Relaxed crystal structures

Bi2SiO4Cl2 (C2/c), relaxed in r2SCAN+rVV10:
{"group": "C2/c", "cell": {"a": 15.77, "b": 4.713, "c": 8.818, "beta": 107.48}, "sites": [["Bi", "8f", 0.1197, 0.5785, 0.106], ["Si", "4e", 0, 0.0447, 0.25], ["O", "8f", -0.0118, 0.2597, 0.0968], ["O", "8f", 0.0862, 0.8439, 0.2719], ["Cl", "8f", 0.2286, 0.0048, 0.1017]]}

YBi2O3Cl3 (P21/m), relaxed in r2SCAN+rVV10:
{"group": "P2_1/m", "cell": {"a": 11.659, "b": 3.826, "c": 8.331, "beta": 117.83}, "sites": [["Y", "2e", 0.3067, 0.25, 0.1694], ["Bi", "2e", 0.6411, 0.25, 0.1646], ["Bi", "2e", 0.9683, 0.25, 0.1648], ["O", "2e", 0.7511, 0.25, 0.0024], ["O", "2e", 0.4173, 0.25, 0.0021], ["O", "2e", 0.0833, 0.25, 0.0013], ["Cl", "2e", 0.5144, 0.75, 0.3441], ["Cl", "2e", 0.2207, 0.75, 0.3483], ["Cl", "2e", 0.8666, 0.75, 0.3581]]}
